Relaxed structures from a DFT study of these cases:
- an inhibitor layer of acetic acid (bound by AcOH → C2H3O2* + ½ H2) on bare Co(0001)
- a full inhibitor layer of acetic acid (bound by AcOH → C2H3O2* + ½ H2) on bare Co(0001)

They can include metastable forms and reference structures, such as a clean host or a free molecule. Learned potentials proposed many of the starting structures, and made any amorphous part.

A slab (Co112, net moment 200 μB), relaxed in r2SCAN+rVV10 with the first 56 atoms held:
112
Lattice="13.0347 0 0 -6.5174 11.2884 0 0 0 22.5" pbc="T T F"
Co 3.724 0.537 6
Co 10.242 0.537 6
Co -0.466 1.344 6
Co 6.052 1.344 6
Co 1.862 2.15 6
Co 8.38 2.15 6
Co 4.19 2.957 6
Co 10.707 2.957 6
Co 0 3.763 6
Co 6.517 3.763 6
Co 2.328 4.569 6
Co 8.845 4.569 6
Co -1.862 5.375 6
Co 4.655 5.375 6
Co 0.465 6.182 6
Co 6.983 6.182 6
Co -3.724 6.988 6
Co 2.793 6.988 6
Co -1.397 7.794 6
Co 5.121 7.794 6
Co 0.931 8.601 6
Co 7.448 8.601 6
Co -3.259 9.407 6
Co 3.259 9.407 6
Co -0.931 10.213 6
Co 5.586 10.213 6
Co -5.121 11.02 6
Co 1.397 11.02 6
Co 5.121 0.269 8.001
Co 11.638 0.269 8.001
Co 0.931 1.075 8.001
Co 7.448 1.075 8.001
Co 3.259 1.881 8.001
Co 9.776 1.881 8.001
Co -0.931 2.688 8.001
Co 5.586 2.688 8.001
Co 1.397 3.494 8.001
Co 7.914 3.494 8.001
Co 3.724 4.3 8.001
Co 10.242 4.3 8.001
Co -0.465 5.107 8.001
Co 6.052 5.107 8.001
Co 1.862 5.913 8.001
Co 8.38 5.913 8.001
Co -2.328 6.719 8.001
Co 4.19 6.719 8.001
Co 0 7.526 8.001
Co 6.517 7.526 8.001
Co -4.19 8.332 8.001
Co 2.328 8.332 8.001
Co -1.862 9.138 8.001
Co 4.655 9.138 8.001
Co 0.466 9.945 8.001
Co 6.983 9.945 8.001
Co -3.724 10.751 8.001
Co 2.793 10.751 8.001
Co 3.728 0.538 10.063
Co 10.246 0.538 10.063
Co -0.462 1.345 10.063
Co 6.056 1.345 10.063
Co 1.866 2.151 10.063
Co 8.383 2.151 10.063
Co 4.194 2.957 10.063
Co 10.711 2.957 10.063
Co 0.004 3.764 10.063
Co 6.521 3.764 10.063
Co 2.332 4.57 10.063
Co 8.849 4.57 10.063
Co -1.858 5.376 10.063
Co 4.659 5.376 10.063
Co 0.47 6.183 10.063
Co 6.987 6.183 10.063
Co -3.72 6.989 10.063
Co 2.797 6.989 10.063
Co -1.393 7.795 10.063
Co 5.125 7.795 10.063
Co 0.935 8.602 10.063
Co 7.452 8.602 10.063
Co -3.255 9.408 10.063
Co 3.263 9.408 10.063
Co -0.927 10.214 10.063
Co 5.59 10.214 10.063
Co -5.117 11.021 10.063
Co 1.401 11.021 10.063
Co 5.126 0.269 11.988
Co 11.643 0.269 11.988
Co 0.936 1.075 11.988
Co 7.454 1.075 11.988
Co 3.264 1.881 11.988
Co 9.781 1.881 11.988
Co -0.926 2.688 11.988
Co 5.591 2.688 11.988
Co 1.402 3.494 11.988
Co 7.919 3.494 11.988
Co 3.729 4.3 11.988
Co 10.247 4.3 11.988
Co -0.46 5.106 11.988
Co 6.057 5.106 11.988
Co 1.867 5.913 11.988
Co 8.385 5.913 11.988
Co -2.322 6.719 11.988
Co 4.195 6.719 11.988
Co 0.005 7.525 11.988
Co 6.523 7.525 11.988
Co -4.185 8.332 11.988
Co 2.333 8.332 11.988
Co -1.857 9.138 11.988
Co 4.66 9.138 11.988
Co 0.471 9.944 11.988
Co 6.988 9.944 11.988
Co -3.719 10.751 11.988
Co 2.798 10.751 11.988

A slab (C18Co112H27O18, net moment 202.4 μB), relaxed in r2SCAN+rVV10 with the first 56 atoms held:
175
Lattice="13.0347 0 0 -6.5174 11.2884 0 0 0 22.5" pbc="T T F"
Co 3.724 0.537 6
Co 10.242 0.537 6
Co -0.466 1.344 6
Co 6.052 1.344 6
Co 1.862 2.15 6
Co 8.38 2.15 6
Co 4.19 2.957 6
Co 10.707 2.957 6
Co 0 3.763 6
Co 6.517 3.763 6
Co 2.328 4.569 6
Co 8.845 4.569 6
Co -1.862 5.375 6
Co 4.655 5.375 6
Co 0.465 6.182 6
Co 6.983 6.182 6
Co -3.724 6.988 6
Co 2.793 6.988 6
Co -1.397 7.794 6
Co 5.121 7.794 6
Co 0.931 8.601 6
Co 7.448 8.601 6
Co -3.259 9.407 6
Co 3.259 9.407 6
Co -0.931 10.213 6
Co 5.586 10.213 6
Co -5.121 11.02 6
Co 1.397 11.02 6
Co 5.121 0.269 8.001
Co 11.638 0.269 8.001
Co 0.931 1.075 8.001
Co 7.448 1.075 8.001
Co 3.259 1.881 8.001
Co 9.776 1.881 8.001
Co -0.931 2.688 8.001
Co 5.586 2.688 8.001
Co 1.397 3.494 8.001
Co 7.914 3.494 8.001
Co 3.724 4.3 8.001
Co 10.242 4.3 8.001
Co -0.465 5.107 8.001
Co 6.052 5.107 8.001
Co 1.862 5.913 8.001
Co 8.38 5.913 8.001
Co -2.328 6.719 8.001
Co 4.19 6.719 8.001
Co 0 7.526 8.001
Co 6.517 7.526 8.001
Co -4.19 8.332 8.001
Co 2.328 8.332 8.001
Co -1.862 9.138 8.001
Co 4.655 9.138 8.001
Co 0.466 9.945 8.001
Co 6.983 9.945 8.001
Co -3.724 10.751 8.001
Co 2.793 10.751 8.001
Co -0.469 1.373 10.042
Co 1.9 2.161 10.04
Co 8.423 2.164 10.024
Co 6.515 3.771 10.046
Co 2.348 4.571 10.026
Co 0.461 6.192 10.038
Co 2.812 7.015 10.041
Co 0.957 8.595 10.046
Co 7.46 8.614 10.044
Co -0.926 10.242 10.043
Co 1.434 11.028 10.03
Co 10.253 0.548 10.082
Co 3.738 0.552 10.113
Co 6.049 1.365 10.067
Co 4.206 2.96 10.106
Co 10.709 2.976 10.109
Co -0.004 3.79 10.069
Co 8.872 4.6 10.053
Co -1.856 5.383 10.087
Co 4.652 5.368 10.073
Co 6.99 6.179 10.059
Co -3.714 6.992 10.066
Co -1.394 7.793 10.063
Co 5.128 7.812 10.056
Co -3.243 9.425 10.056
Co 3.275 9.428 10.108
Co 5.596 10.208 10.092
Co -5.097 11.005 10.063
Co 0.969 1.084 11.879
Co 7.496 1.104 11.886
Co 1.381 3.481 11.945
Co 7.912 3.501 11.898
Co 1.856 5.922 11.892
Co 6.559 7.554 11.945
Co 0.507 9.976 11.886
Co 11.663 0.293 11.991
Co -0.879 2.697 12.033
Co 3.644 4.279 12.033
Co 6.019 5.141 11.999
Co -0.439 5.196 12.023
Co 8.349 5.874 12.019
Co -2.366 6.733 12.025
Co 4.234 6.73 11.993
Co -0.004 7.594 11.986
Co -4.178 8.329 11.964
Co 2.342 8.279 12.05
Co 4.658 9.113 12.05
Co -1.817 9.167 11.976
Co 5.203 0.289 12.053
Co 3.26 1.858 12.086
Co 9.805 1.872 12.08
Co 5.626 2.728 12.059
Co 10.259 4.301 12.068
Co 6.996 10.031 12.077
Co -3.667 10.722 12.059
Co 2.782 10.735 12.075
O 5.158 6.04 13.747
O 7.629 8.166 13.661
O -0.766 8.532 13.714
O 0.216 2.964 13.761
O 6.163 10.99 13.751
O 5.682 0.371 14.002
O 3.014 1.69 14.043
O 5.97 2.595 14.021
O 10.278 4.149 14.024
O 3.576 4.493 14.045
O -0.061 5.167 14.019
O 8.098 6.011 14.031
O -2.348 6.993 14.027
O 2.184 8.32 14.027
O 2.334 10.558 14
O -3.744 10.75 14.048
O 9.74 1.977 14.069
O 4.879 9.196 14.086
C 7.864 7.155 14.445
C 0.231 4.041 14.469
C 4.393 5.317 14.495
C -1.513 7.8 14.471
C 5.531 10.163 14.516
C 2.856 0.581 14.624
C 5.967 1.461 14.578
C 9.96 3.091 14.625
C 2.194 9.446 14.591
H 1.726 3.563 15.854
C 0.682 3.884 15.888
C 7.832 7.454 15.908
C -1.331 7.961 15.946
H 7.478 1.187 16.009
C 6.402 1.388 16.015
C 4.534 5.523 15.97
C 5.62 10.437 15.984
C 2.726 0.617 16.124
C 9.793 3.184 16.119
H -4.58 8.33 16.101
C 1.996 9.5 16.081
H 11.742 0.15 16.171
H 4.328 6.571 16.198
H -0.314 7.655 16.198
H 6.807 7.709 16.19
H -1.437 9.015 16.208
H 8.787 3.566 16.314
H 5.569 5.318 16.251
H 0.955 9.771 16.272
H 6.669 10.435 16.283
H 1.71 0.935 16.371
H 0.106 3.097 16.376
H 0.592 4.822 16.432
H 5.905 0.568 16.531
H 3.411 1.354 16.544
H 6.225 2.334 16.524
H 10.504 3.897 16.534
H 3.859 4.873 16.522
H 8.177 6.599 16.485
H -2.048 7.351 16.492
H 2.2 8.532 16.536
H 2.624 10.276 16.516
H 9.892 2.208 16.59
H 5.062 9.7 16.557
H -3.612 10.923 16.557

A slab (Co112, net moment 199.9 μB), relaxed in r2SCAN+rVV10 with the first 56 atoms held:
112
Lattice="13.0347 0 0 -6.5174 11.2884 0 0 0 22.5" pbc="T T F"
Co 3.724 0.537 6
Co 10.242 0.537 6
Co -0.466 1.344 6
Co 6.052 1.344 6
Co 1.862 2.15 6
Co 8.38 2.15 6
Co 4.19 2.957 6
Co 10.707 2.957 6
Co 0 3.763 6
Co 6.517 3.763 6
Co 2.328 4.569 6
Co 8.845 4.569 6
Co -1.862 5.375 6
Co 4.655 5.375 6
Co 0.465 6.182 6
Co 6.983 6.182 6
Co -3.724 6.988 6
Co 2.793 6.988 6
Co -1.397 7.794 6
Co 5.121 7.794 6
Co 0.931 8.601 6
Co 7.448 8.601 6
Co -3.259 9.407 6
Co 3.259 9.407 6
Co -0.931 10.213 6
Co 5.586 10.213 6
Co -5.121 11.02 6
Co 1.397 11.02 6
Co 5.121 0.269 8.001
Co 11.638 0.269 8.001
Co 0.931 1.075 8.001
Co 7.448 1.075 8.001
Co 3.259 1.881 8.001
Co 9.776 1.881 8.001
Co -0.931 2.688 8.001
Co 5.586 2.688 8.001
Co 1.397 3.494 8.001
Co 7.914 3.494 8.001
Co 3.724 4.3 8.001
Co 10.242 4.3 8.001
Co -0.465 5.107 8.001
Co 6.052 5.107 8.001
Co 1.862 5.913 8.001
Co 8.38 5.913 8.001
Co -2.328 6.719 8.001
Co 4.19 6.719 8.001
Co 0 7.526 8.001
Co 6.517 7.526 8.001
Co -4.19 8.332 8.001
Co 2.328 8.332 8.001
Co -1.862 9.138 8.001
Co 4.655 9.138 8.001
Co 0.466 9.945 8.001
Co 6.983 9.945 8.001
Co -3.724 10.751 8.001
Co 2.793 10.751 8.001
Co 3.731 0.545 10.064
Co 10.249 0.545 10.064
Co -0.458 1.351 10.064
Co 6.059 1.351 10.064
Co 1.869 2.158 10.063
Co 8.387 2.157 10.064
Co 4.197 2.964 10.063
Co 10.714 2.964 10.063
Co 0.007 3.77 10.063
Co 6.524 3.77 10.063
Co 2.335 4.576 10.063
Co 8.852 4.576 10.064
Co -1.855 5.383 10.064
Co 4.662 5.383 10.063
Co 0.473 6.189 10.064
Co 6.99 6.189 10.064
Co -3.717 6.995 10.063
Co 2.8 6.995 10.064
Co -1.389 7.802 10.063
Co 5.128 7.802 10.063
Co 0.938 8.608 10.064
Co 7.455 8.608 10.063
Co -3.252 9.414 10.063
Co 3.266 9.414 10.063
Co -0.924 10.221 10.063
Co 5.594 10.221 10.064
Co -5.113 11.027 10.063
Co 1.404 11.027 10.064
Co 5.125 0.273 11.988
Co 11.643 0.273 11.988
Co 0.935 1.079 11.989
Co 7.454 1.079 11.988
Co 3.263 1.886 11.988
Co 9.781 1.886 11.988
Co -0.927 2.692 11.988
Co 5.59 2.691 11.989
Co 1.401 3.498 11.988
Co 7.918 3.498 11.989
Co 3.729 4.305 11.988
Co 10.246 4.304 11.988
Co -0.461 5.111 11.988
Co 6.056 5.111 11.988
Co 1.866 5.917 11.988
Co 8.384 5.917 11.988
Co -2.324 6.724 11.988
Co 4.194 6.723 11.988
Co 0.005 7.53 11.988
Co 6.522 7.53 11.989
Co -4.185 8.336 11.988
Co 2.332 8.336 11.989
Co -1.858 9.142 11.988
Co 4.66 9.142 11.988
Co 0.47 9.949 11.989
Co 6.987 9.949 11.989
Co -3.72 10.755 11.988
Co 2.798 10.755 11.988

A slab (C18Co112H27O18, net moment 202.6 μB), relaxed in r2SCAN+rVV10 with the first 56 atoms held:
175
Lattice="13.0347 0 0 -6.5174 11.2884 0 0 0 22.5" pbc="T T F"
Co 3.724 0.537 6
Co 10.242 0.537 6
Co -0.466 1.344 6
Co 6.052 1.344 6
Co 1.862 2.15 6
Co 8.38 2.15 6
Co 4.19 2.957 6
Co 10.707 2.957 6
Co 0 3.763 6
Co 6.517 3.763 6
Co 2.328 4.569 6
Co 8.845 4.569 6
Co -1.862 5.375 6
Co 4.655 5.375 6
Co 0.465 6.182 6
Co 6.983 6.182 6
Co -3.724 6.988 6
Co 2.793 6.988 6
Co -1.397 7.794 6
Co 5.121 7.794 6
Co 0.931 8.601 6
Co 7.448 8.601 6
Co -3.259 9.407 6
Co 3.259 9.407 6
Co -0.931 10.213 6
Co 5.586 10.213 6
Co -5.121 11.02 6
Co 1.397 11.02 6
Co 5.121 0.269 8.001
Co 11.638 0.269 8.001
Co 0.931 1.075 8.001
Co 7.448 1.075 8.001
Co 3.259 1.881 8.001
Co 9.776 1.881 8.001
Co -0.931 2.688 8.001
Co 5.586 2.688 8.001
Co 1.397 3.494 8.001
Co 7.914 3.494 8.001
Co 3.724 4.3 8.001
Co 10.242 4.3 8.001
Co -0.465 5.107 8.001
Co 6.052 5.107 8.001
Co 1.862 5.913 8.001
Co 8.38 5.913 8.001
Co -2.328 6.719 8.001
Co 4.19 6.719 8.001
Co 0 7.526 8.001
Co 6.517 7.526 8.001
Co -4.19 8.332 8.001
Co 2.328 8.332 8.001
Co -1.862 9.138 8.001
Co 4.655 9.138 8.001
Co 0.466 9.945 8.001
Co 6.983 9.945 8.001
Co -3.724 10.751 8.001
Co 2.793 10.751 8.001
Co -0.468 1.356 10.032
Co 1.878 2.168 10.032
Co 8.395 2.165 10.038
Co 0.47 6.201 10.041
Co 2.823 6.993 10.016
Co 0.93 8.618 10.047
Co 7.46 8.624 10.039
Co -3.233 9.436 10.046
Co 3.744 0.538 10.073
Co 10.24 0.543 10.076
Co 6.042 1.36 10.07
Co 4.221 2.978 10.062
Co 10.723 2.972 10.079
Co 0.01 3.753 10.095
Co 6.533 3.771 10.068
Co 2.342 4.553 10.065
Co 8.864 4.594 10.084
Co -1.846 5.376 10.05
Co 4.666 5.373 10.074
Co 7.01 6.184 10.064
Co -3.701 6.992 10.055
Co -1.383 7.828 10.077
Co 5.126 7.808 10.06
Co 3.285 9.439 10.061
Co -0.912 10.235 10.098
Co 5.598 10.198 10.107
Co -5.113 11.007 10.08
Co 1.412 11.008 10.07
Co 0.962 1.116 11.908
Co 7.443 1.061 11.895
Co 3.272 1.888 11.948
Co 1.91 5.959 11.904
Co 6.542 7.556 11.932
Co -4.18 8.345 11.928
Co 2.33 8.309 11.906
Co 11.646 0.292 11.979
Co 9.76 1.923 12.014
Co -0.947 2.626 12.031
Co 5.617 2.729 12.048
Co 7.938 3.508 11.988
Co 3.71 4.295 12.02
Co 10.288 4.342 12.017
Co -0.404 5.097 11.979
Co 6.076 5.145 12.001
Co -2.268 6.712 11.979
Co 4.24 6.725 12.014
Co 0.002 7.495 12.013
Co -1.912 9.181 12.025
Co 0.491 9.893 12.046
Co -3.731 10.771 12.028
Co 5.152 0.295 12.074
Co 1.411 3.564 12.106
Co 8.412 5.943 12.054
Co 4.601 9.1 12.051
Co 6.954 10.032 12.137
Co 2.787 10.787 12.069
O 7.581 8.307 13.609
O 2.091 1.818 13.654
O 8.774 2.614 13.749
O -1.09 6.977 13.746
O 0.517 4.429 13.755
O 5.239 5.997 13.765
O 6.012 10.925 13.792
O 5.313 0.481 14.05
O 5.78 2.671 14.036
O 10.184 4.322 14.036
O 3.638 4.465 14.048
O -2.04 8.977 14.018
O 0.756 9.609 14.01
O -3.995 10.951 14.049
O -0.749 2.618 14.073
O 8.274 6.247 14.11
O 4.719 9.13 14.093
O 2.558 10.935 14.059
C 2.251 0.804 14.447
C 9.394 3.473 14.485
C -0.139 3.611 14.508
C 4.474 5.265 14.503
C 7.885 7.372 14.456
C -1.536 7.941 14.479
C 5.329 10.121 14.534
C 5.588 1.569 14.622
C 1.672 10.23 14.617
C 2.074 1.091 15.905
C 7.749 7.739 15.899
C 9.094 3.418 15.95
C -0.154 3.948 15.966
C 4.631 5.444 15.982
C -1.454 7.741 15.961
C 5.297 10.461 15.993
H 11.38 0.17 16.091
H 1.02 1.317 16.078
C 5.735 1.544 16.122
H 8.032 3.636 16.083
H -0.724 4.873 16.074
H 6.696 7.939 16.106
H -4.729 8.661 16.078
C 1.715 10.077 16.114
H 2.649 1.979 16.172
H 4.43 6.488 16.234
H -2.114 6.915 16.239
H -0.435 7.457 16.228
H 9.273 2.406 16.32
H 0.862 4.143 16.311
H 5.668 5.235 16.253
H 2.199 9.123 16.342
H 6.794 1.413 16.358
H 6.316 10.504 16.379
H 2.377 0.238 16.508
H 5.181 0.709 16.547
H -0.622 3.159 16.55
H 9.694 4.139 16.5
H 3.956 4.79 16.53
H 8.109 6.938 16.541
H -1.748 8.647 16.487
H 0.704 10.046 16.517
H 5.408 2.489 16.556
H 4.709 9.739 16.554
H 2.291 10.878 16.575
